Relaxed structures: Fm-3m CsH(100) on C2/c BiVO4(010)

5 cells of CsH(100) on 4 of BiVO4(010), with [031] along [001]; the film is strained by +2.5% and +2.4% in the plane and −0.1% along its normal. The learned potential PET-MAD placed the film on the substrate, for up to three pairs of terminations. DFT then relaxed up to 6 Å on each side of the interface, with the rest of the substrate held and the rest of the film rigid, and the same atoms of each slab alone.

The interface (32 Bi, 30 Cs, 30 H, 128 O and 32 V atoms), relaxed in r2SCAN+rVV10:
252
Lattice="10.2208 0 0 0.0033 10.2354 0 0 0 56" pbc="T T F"
O 2.017 1.145 7.593
O 7.127 1.145 7.593
O 0.517 3.979 7.598
O 5.628 3.979 7.598
O 2.018 6.263 7.593
O 7.129 6.263 7.593
O 0.519 9.097 7.598
O 5.629 9.097 7.598
V 1.276 0.001 8.535
V 6.386 0.001 8.535
V 1.277 5.119 8.535
V 6.388 5.119 8.535
Bi 3.841 2.563 8.569
Bi 8.951 2.563 8.569
Bi 3.843 7.68 8.569
Bi 8.953 7.68 8.569
O 5.075 0.831 9.441
O 10.186 0.831 9.441
O 2.606 4.291 9.422
O 7.717 4.291 9.422
O 5.077 5.949 9.441
O 10.188 5.949 9.441
O 2.608 9.409 9.422
O 7.718 9.409 9.422
O 2.585 1.801 10.381
O 7.695 1.801 10.381
O 5.09 3.321 10.374
O 10.201 3.321 10.374
O 2.587 6.919 10.381
O 7.697 6.919 10.381
O 5.092 8.439 10.374
O 10.202 8.439 10.374
Bi 3.835 -0.001 11.278
Bi 8.945 -0.001 11.278
V 1.279 2.558 11.276
V 6.389 2.558 11.276
Bi 3.837 5.117 11.278
Bi 8.947 5.117 11.278
V 1.281 7.675 11.276
V 6.391 7.675 11.276
O 0.594 1.327 12.222
O 5.704 1.327 12.222
O 1.96 3.794 12.216
O 7.07 3.794 12.216
O 0.595 6.445 12.222
O 5.705 6.445 12.222
O 1.961 8.912 12.216
O 7.072 8.912 12.216
O 3.12 1.288 13.324
O 8.231 1.288 13.324
O 4.547 3.829 13.324
O 9.657 3.829 13.324
O 3.122 6.406 13.324
O 8.232 6.406 13.324
O 4.548 8.947 13.324
O 9.659 8.947 13.324
Bi 1.278 0 14.241
Bi 6.388 0 14.241
V 3.834 2.559 14.246
V 8.944 2.559 14.246
Bi 1.279 5.118 14.241
Bi 6.39 5.118 14.241
V 3.835 7.677 14.246
V 8.946 7.677 14.246
O 0 1.835 15.162
O 5.111 1.835 15.162
O 2.557 3.282 15.162
O 7.667 3.282 15.162
O 0.002 6.953 15.162
O 5.112 6.953 15.162
O 2.558 8.4 15.162
O 7.669 8.4 15.162
O 2.556 0.724 16.201
O 7.666 0.724 16.201
O 0.001 4.394 16.201
O 5.112 4.394 16.201
O 2.557 5.841 16.201
O 7.668 5.841 16.201
O 0.003 9.512 16.201
O 5.113 9.512 16.201
V 3.833 0 17.117
V 8.943 0 17.117
Bi 1.278 2.559 17.122
Bi 6.389 2.559 17.122
V 3.834 5.118 17.117
V 8.945 5.118 17.117
Bi 1.28 7.677 17.122
Bi 6.391 7.677 17.122
O 4.546 1.271 18.039
O 9.656 1.271 18.039
O 3.121 3.847 18.039
O 8.232 3.847 18.039
O 4.548 6.388 18.039
O 9.658 6.388 18.039
O 3.123 8.965 18.039
O 8.233 8.965 18.039
O 1.991 1.271 19.106
O 7.101 1.271 19.106
O 0.566 3.847 19.106
O 5.676 3.847 19.106
O 1.992 6.388 19.106
O 7.103 6.388 19.106
O 0.568 8.965 19.106
O 5.678 8.965 19.106
V 1.278 0 20.028
V 6.388 0 20.028
Bi 3.834 2.559 20.023
Bi 8.944 2.559 20.023
V 1.279 5.118 20.028
V 6.39 5.118 20.028
Bi 3.835 7.677 20.023
Bi 8.946 7.677 20.023
O 0.001 0.724 20.944
O 5.111 0.724 20.944
O 2.556 4.394 20.944
O 7.667 4.394 20.944
O 0.002 5.841 20.944
O 5.113 5.841 20.944
O 2.558 9.512 20.944
O 7.668 9.512 20.944
O 2.555 1.835 21.983
O 7.666 1.835 21.983
O 0.001 3.282 21.983
O 5.112 3.282 21.983
O 2.557 6.953 21.983
O 7.668 6.953 21.983
O 0.003 8.4 21.983
O 5.113 8.4 21.983
Bi 3.833 0 22.904
Bi 8.943 0 22.904
V 1.278 2.559 22.899
V 6.389 2.559 22.899
Bi 3.834 5.118 22.904
Bi 8.945 5.118 22.904
V 1.28 7.676 22.899
V 6.391 7.676 22.899
O 0.565 1.288 23.821
O 5.676 1.288 23.821
O 1.992 3.83 23.821
O 7.102 3.83 23.821
O 0.567 6.406 23.821
O 5.677 6.406 23.821
O 1.993 8.947 23.821
O 7.104 8.947 23.821
O 3.091 1.286 24.907
O 8.256 1.316 24.873
O 4.527 3.807 24.949
O 9.664 3.785 24.862
O 3.119 6.412 24.895
O 4.527 8.885 24.917
O 8.269 6.379 24.956
O 9.594 8.894 24.961
Bi 1.294 0.011 25.834
V 3.826 2.528 25.845
V 8.972 2.554 25.822
Bi 1.293 5.09 25.806
V 3.837 7.651 25.832
Bi 6.445 0.085 25.883
Bi 6.422 5.041 25.859
V 8.932 7.642 25.886
O 0.114 1.843 26.711
O 5.079 1.796 26.722
O 7.738 3.341 26.689
O 2.562 3.304 26.81
O 0.068 6.927 26.77
O 5.1 6.895 26.772
O 2.569 8.44 26.755
O 7.598 8.353 26.775
O 7.828 0.747 27.543
O 2.496 5.913 27.648
O 2.557 0.787 27.753
O 0.08 4.325 27.789
O 7.693 5.895 27.752
O 0.035 9.395 27.823
O 5.241 9.475 27.784
O 5.204 4.317 27.933
Bi 1.281 2.528 28.542
Bi 1.301 7.661 28.501
Bi 6.372 7.702 28.532
V 3.722 5.092 28.645
V 8.88 10.197 28.643
V 3.939 0.114 28.655
V 9.033 5.201 28.664
Bi 6.348 2.824 29.029
O 9.77 6.468 29.508
O 7.934 9.074 29.535
O 9.535 1.143 29.619
O 4.687 1.339 29.559
O 2.878 3.959 29.56
O 4.257 6.247 29.672
O 3.315 9.263 29.711
O 8.352 4.157 29.771
H 5.818 3.588 30.67
Cs 8.145 6.981 32.147
Cs 5.606 0.231 32.258
Cs 9.833 2.601 32.302
Cs 3.533 4.816 32.368
Cs 1.713 8.865 32.392
H 2.525 1.633 32.498
H 0.679 5.771 32.634
H 4.996 7.627 32.625
H 8.839 9.903 32.725
H 5.7 0.639 35.493
H 9.72 2.649 35.549
H 7.812 6.626 35.528
Cs 2.602 1.628 35.557
H 3.749 4.643 35.604
Cs 0.662 5.697 35.615
Cs 4.76 7.72 35.604
H 1.694 8.776 35.553
Cs 8.79 9.752 35.637
Cs 6.735 3.648 35.68
Cs 5.73 0.573 38.725
H 2.664 1.597 38.725
Cs 9.819 2.62 38.725
H 6.753 3.644 38.725
Cs 3.687 4.667 38.725
H 0.621 5.691 38.725
Cs 7.776 6.714 38.725
H 4.71 7.738 38.725
Cs 1.644 8.761 38.725
H 8.799 9.785 38.725
H 5.73 0.573 41.88
Cs 2.664 1.597 41.88
H 9.819 2.62 41.88
Cs 6.753 3.644 41.88
H 3.687 4.667 41.88
Cs 0.621 5.691 41.88
H 7.776 6.714 41.88
Cs 4.71 7.738 41.88
H 1.644 8.761 41.88
Cs 8.799 9.785 41.88
Cs 5.741 0.582 45.043
Cs 9.83 2.629 45.043
Cs 3.699 4.676 45.043
Cs 7.787 6.723 45.043
Cs 1.656 8.77 45.043
H 2.656 1.594 45.061
H 6.745 3.641 45.061
H 0.613 5.688 45.061
H 4.702 7.735 45.061
H 8.791 9.782 45.061
H 5.726 0.566 48.126
H 9.815 2.613 48.126
H 3.683 4.66 48.126
H 7.772 6.707 48.126
H 1.64 8.754 48.126
Cs 2.664 1.594 48.195
Cs 6.753 3.642 48.195
Cs 0.621 5.689 48.195
Cs 4.71 7.736 48.195
Cs 8.799 9.783 48.195

The strained slab of Fm-3m CsH(100) alone (30 Cs and 30 H atoms), relaxed in r2SCAN+rVV10:
60
Lattice="10.2208 0 0 0.0033 10.2354 0 0 0 30.24" pbc="T T F"
Cs 5.699 0.565 7.223
Cs 9.795 2.591 7.22
Cs 3.669 4.65 7.217
Cs 7.761 6.689 7.208
Cs 1.619 8.745 7.245
H 2.627 1.571 7.306
H 6.722 3.622 7.301
H 0.585 5.664 7.307
H 4.683 7.712 7.304
H 8.755 9.755 7.301
H 9.787 2.601 10.346
H 3.661 4.657 10.348
H 5.694 0.564 10.352
Cs 2.641 1.591 10.392
Cs 6.73 3.643 10.387
Cs 0.608 5.674 10.389
H 7.748 6.702 10.353
Cs 4.708 7.74 10.39
H 1.62 8.751 10.36
Cs 8.766 9.776 10.388
Cs 5.701 0.557 13.562
H 2.635 1.581 13.562
Cs 9.79 2.604 13.562
H 6.724 3.628 13.562
Cs 3.658 4.651 13.562
H 0.592 5.675 13.562
Cs 7.747 6.698 13.562
H 4.681 7.722 13.562
Cs 1.615 8.745 13.562
H 8.77 9.769 13.562
H 5.701 0.557 16.717
Cs 2.635 1.581 16.717
H 9.79 2.604 16.717
Cs 6.724 3.628 16.717
H 3.658 4.651 16.717
Cs 0.592 5.675 16.717
H 7.747 6.698 16.717
Cs 4.681 7.722 16.717
H 1.615 8.745 16.717
Cs 8.77 9.769 16.717
Cs 5.713 0.566 19.879
H 2.627 1.578 19.898
Cs 9.802 2.613 19.879
H 6.716 3.625 19.898
Cs 3.67 4.66 19.879
H 0.584 5.672 19.898
Cs 7.759 6.707 19.879
H 4.673 7.719 19.898
Cs 1.627 8.754 19.879
H 8.762 9.766 19.898
H 5.697 0.55 22.962
Cs 2.635 1.578 23.032
H 9.786 2.597 22.962
Cs 6.724 3.626 23.032
H 3.654 4.644 22.962
Cs 0.593 5.673 23.032
H 7.743 6.691 22.962
Cs 4.681 7.72 23.032
H 1.611 8.738 22.962
Cs 8.77 9.767 23.032

The interface (32 Bi, 30 Cs, 30 H, 128 O and 32 V atoms), relaxed in r2SCAN+rVV10:
252
Lattice="10.2208 0 0 0.0033 10.2354 0 0 0 56" pbc="T T F"
O 2.406 1.825 7.584
O 7.517 1.825 7.584
O 0.123 3.327 7.613
O 5.234 3.327 7.613
O 2.408 6.943 7.584
O 7.518 6.943 7.584
O 0.125 8.445 7.613
O 5.235 8.445 7.613
V 1.275 2.559 8.539
V 6.385 2.559 8.539
V 1.276 7.677 8.539
V 6.387 7.677 8.539
Bi 3.843 5.098 8.57
Bi 8.953 5.098 8.57
Bi 3.845 10.215 8.57
Bi 8.955 10.215 8.57
O 0.452 1.229 9.425
O 5.562 1.229 9.425
O 2.111 3.873 9.437
O 7.221 3.873 9.437
O 0.453 6.346 9.425
O 5.564 6.346 9.425
O 2.112 8.99 9.437
O 7.223 8.99 9.437
O 3.075 1.259 10.382
O 8.185 1.259 10.382
O 4.592 3.86 10.383
O 9.703 3.86 10.383
O 3.077 6.377 10.382
O 8.187 6.377 10.382
O 4.594 8.977 10.383
O 9.704 8.977 10.383
Bi 1.28 0.001 11.285
Bi 6.391 0.001 11.285
V 3.83 2.558 11.281
V 8.941 2.558 11.281
Bi 1.282 5.119 11.285
Bi 6.392 5.119 11.285
V 3.832 7.675 11.281
V 8.942 7.675 11.281
O 5.068 1.871 12.222
O 10.179 1.871 12.222
O 2.597 3.245 12.227
O 7.707 3.245 12.227
O 5.07 6.989 12.222
O 10.18 6.989 12.222
O 2.599 8.363 12.227
O 7.709 8.363 12.227
O 2.556 0.724 13.313
O 7.666 0.724 13.313
O 0.001 4.394 13.313
O 5.112 4.394 13.313
O 2.557 5.841 13.313
O 7.668 5.841 13.313
O 0.003 9.512 13.313
O 5.113 9.512 13.313
V 3.833 0 14.229
V 8.943 0 14.229
Bi 1.278 2.559 14.235
Bi 6.389 2.559 14.235
V 3.834 5.118 14.229
V 8.945 5.118 14.229
Bi 1.28 7.677 14.235
Bi 6.391 7.677 14.235
O 4.546 1.271 15.151
O 9.656 1.271 15.151
O 3.121 3.847 15.151
O 8.232 3.847 15.151
O 4.548 6.388 15.151
O 9.658 6.388 15.151
O 3.123 8.965 15.151
O 8.233 8.965 15.151
O 1.991 1.271 16.219
O 7.101 1.271 16.219
O 0.566 3.847 16.219
O 5.676 3.847 16.219
O 1.992 6.388 16.219
O 7.103 6.388 16.219
O 0.568 8.965 16.219
O 5.678 8.965 16.219
V 1.278 0 17.141
V 6.388 0 17.141
Bi 3.834 2.559 17.136
Bi 8.944 2.559 17.136
V 1.279 5.118 17.141
V 6.39 5.118 17.141
Bi 3.835 7.677 17.136
Bi 8.946 7.677 17.136
O 0.001 0.724 18.057
O 5.111 0.724 18.057
O 2.556 4.394 18.057
O 7.667 4.394 18.057
O 0.002 5.841 18.057
O 5.113 5.841 18.057
O 2.558 9.512 18.057
O 7.668 9.512 18.057
O 2.555 1.835 19.096
O 7.666 1.835 19.096
O 0.001 3.282 19.096
O 5.112 3.282 19.096
O 2.557 6.953 19.096
O 7.668 6.953 19.096
O 0.003 8.4 19.096
O 5.113 8.4 19.096
Bi 3.833 0 20.017
Bi 8.943 0 20.017
V 1.278 2.559 20.012
V 6.389 2.559 20.012
Bi 3.834 5.118 20.017
Bi 8.945 5.118 20.017
V 1.28 7.676 20.012
V 6.391 7.676 20.012
O 0.565 1.288 20.933
O 5.676 1.288 20.933
O 1.992 3.83 20.933
O 7.102 3.83 20.933
O 0.567 6.406 20.933
O 5.677 6.406 20.933
O 1.993 8.947 20.933
O 7.104 8.947 20.933
O 3.12 1.288 22.001
O 8.231 1.288 22.001
O 4.547 3.829 22.001
O 9.657 3.829 22.001
O 3.122 6.406 22.001
O 8.232 6.406 22.001
O 4.548 8.947 22.001
O 9.659 8.947 22.001
Bi 1.278 0 22.918
Bi 6.388 0 22.918
V 3.834 2.559 22.923
V 8.944 2.559 22.923
Bi 1.279 5.118 22.918
Bi 6.39 5.118 22.918
V 3.835 7.677 22.923
V 8.946 7.677 22.923
O 0 1.835 23.839
O 5.111 1.835 23.839
O 2.557 3.282 23.839
O 7.667 3.282 23.839
O 0.002 6.953 23.839
O 5.112 6.953 23.839
O 2.558 8.4 23.839
O 7.669 8.4 23.839
O 2.568 0.722 24.896
O 7.671 0.746 24.909
O 10.171 4.394 24.863
O 7.698 5.811 24.878
O 5.048 9.539 24.918
O 5.053 4.464 24.963
O 2.538 5.798 24.959
O 10.2 9.537 24.95
V 8.915 0.009 25.846
Bi 1.25 2.547 25.81
Bi 6.4 2.543 25.835
V 8.94 5.089 25.825
V 3.812 10.233 25.832
V 3.802 5.131 25.89
Bi 1.205 7.645 25.858
Bi 6.477 7.621 25.888
O 8.232 3.729 26.717
O 9.724 6.321 26.692
O 8.19 8.998 26.727
O 4.593 1.263 26.757
O 9.682 1.272 26.814
O 3.086 3.776 26.774
O 4.51 6.469 26.775
O 3.059 8.973 26.774
O 7.136 6.235 27.559
O 2.071 1.344 27.659
O 7.168 1.282 27.771
O 0.487 3.764 27.801
O 5.545 3.814 27.822
O 2.057 6.367 27.764
O 5.634 8.831 27.799
O 0.487 8.869 27.948
Bi 3.817 2.542 28.505
Bi 3.861 7.693 28.536
Bi 8.909 2.56 28.553
V 1.253 0.118 28.659
V 1.363 5.029 28.677
V 6.347 5.183 28.651
V 6.506 10.132 28.671
Bi 9.217 7.727 29.043
O 2.63 4.284 29.519
O 5.217 6.124 29.54
O 0.118 0.963 29.571
O 7.519 4.509 29.631
O 7.737 9.385 29.571
O 5.421 0.52 29.734
O 2.411 9.821 29.686
O 0.322 5.712 29.785
H 9.983 8.255 30.684
Cs 3.147 5.978 32.156
Cs 9.001 4.287 32.318
Cs 6.629 8.562 32.295
Cs 0.991 0.356 32.384
Cs 5.051 2.236 32.388
H 8.032 1.375 32.52
H 1.952 3.219 32.668
H 3.777 9.126 32.67
H 6.082 5.321 32.751
H 7.036 8.458 35.536
H 0.811 0.17 35.636
Cs 8.025 1.319 35.59
H 4.947 2.238 35.568
Cs 1.868 3.261 35.648
H 9.045 4.424 35.579
H 2.795 6.335 35.562
Cs 3.887 9.401 35.636
Cs 5.917 5.368 35.667
Cs 10.041 7.415 35.715
Cs 0.838 0.237 38.757
H 7.993 1.261 38.757
Cs 4.927 2.284 38.757
H 1.861 3.308 38.757
Cs 9.015 4.331 38.757
H 5.95 5.355 38.757
Cs 2.884 6.378 38.757
H 10.039 7.402 38.757
Cs 6.973 8.425 38.757
H 3.907 9.449 38.757
H 0.838 0.237 41.912
Cs 7.993 1.261 41.912
H 4.927 2.284 41.912
Cs 1.861 3.308 41.912
H 9.015 4.331 41.912
Cs 5.95 5.355 41.912
H 2.884 6.378 41.912
Cs 10.039 7.402 41.912
H 6.973 8.425 41.912
Cs 3.907 9.449 41.912
Cs 0.849 0.246 45.075
H 7.985 1.258 45.093
Cs 4.939 2.293 45.075
H 1.853 3.305 45.093
Cs 9.027 4.34 45.075
H 5.942 5.352 45.093
Cs 2.896 6.387 45.075
H 10.031 7.399 45.093
Cs 6.985 8.434 45.075
H 3.899 9.446 45.093
H 0.834 0.23 48.158
Cs 7.993 1.258 48.227
H 4.923 2.277 48.158
Cs 1.861 3.305 48.227
H 9.012 4.324 48.158
Cs 5.95 5.353 48.227
H 2.88 6.371 48.158
Cs 10.039 7.4 48.227
H 6.969 8.418 48.158
Cs 3.907 9.447 48.227
